Relaxed surfaces of SnNi2Mg2 (P-3m1)

Miller indices refer to the conventional cell with roughly a = 4.3 Å, c = 5.1 Å. A slab's termination, or an adsorbate's site, needn't be the most stable one. Unless it was free, the lattice is the bulk crystal's, which may come from another functional.

A (0001) slab (6 Mg, 6 Ni and 3 Sn atoms), relaxed in r2SCAN+rVV10:
15
Lattice="4.2642 0 0 -2.1321 3.6929 0 0 0 28.7885" pbc="T T F"
Mg 0 2.462 7.184
Ni 2.132 1.231 8.408
Sn 0 0 9.036
Ni 0 2.462 9.727
Mg 2.132 1.231 10.957
Mg 0 2.462 12.517
Ni 2.132 1.231 13.679
Sn 0 0 14.394
Ni 0 2.462 15.11
Mg 2.132 1.231 16.272
Mg 0 2.462 17.832
Ni 2.132 1.231 19.062
Sn 0 0 19.752
Ni 0 2.462 20.38
Mg 2.132 1.231 21.605

A (01-11) slab (10 Mg, 10 Ni and 5 Sn atoms), relaxed in r2SCAN+rVV10:
25
Lattice="4.2642 0 0 -2.1321 6.4936 0 0 0 28.3674" pbc="T T F"
Mg 2.132 3.676 7.27
Ni 0 5.28 7.72
Sn 0 0.111 7.975
Ni 2.132 1.246 8.73
Mg 0 2.975 9.065
Mg 0 5.664 10.246
Ni 0 0.84 10.499
Sn 2.132 2.119 11.121
Ni 0 3.375 11.774
Mg 2.132 5.058 12.114
Mg 0 1.239 13.226
Ni 2.132 2.917 13.551
Sn 0 4.2 14.184
Ni 2.132 5.484 14.816
Mg 2.132 0.668 15.142
Mg 2.132 3.343 16.253
Ni 0 5.026 16.593
Sn 2.132 6.282 17.247
Ni 2.132 1.068 17.869
Mg 0 2.737 18.121
Mg 0 5.426 19.303
Ni 0 0.661 19.638
Sn 2.132 1.797 20.392
Ni 0 3.12 20.648
Mg 2.132 4.725 21.098

A (01-12) slab (12 Mg, 12 Ni and 6 Sn atoms), relaxed in r2SCAN+rVV10:
30
Lattice="4.2642 0 0 0 9.1148 0 0 0 25.4565" pbc="T T F"
Sn 2.132 6.174 7.152
Mg 2.132 0.056 7.309
Ni 0 4.865 7.345
Mg 2.132 3.25 7.372
Ni 0 7.409 7.664
Mg 0 3.03 9.283
Ni 2.132 7.665 9.338
Ni 2.132 1.421 9.554
Sn 0 9.04 9.586
Mg 0 5.939 9.664
Ni 0 1.616 11.436
Sn 2.132 3.057 11.539
Mg 2.132 6.182 11.636
Ni 0 4.408 11.833
Mg 2.132 9.09 11.752
Ni 2.132 4.569 13.624
Mg 0 9.002 13.704
Mg 0 2.795 13.82
Sn 0 5.92 13.917
Ni 2.132 7.361 14.021
Mg 2.132 3.039 15.792
Ni 0 7.556 15.903
Sn 2.132 9.052 15.871
Ni 0 1.312 16.119
Mg 2.132 5.947 16.174
Ni 2.132 1.568 17.792
Ni 2.132 4.112 18.112
Mg 0 5.727 18.085
Mg 0 8.921 18.148
Sn 0 2.804 18.305
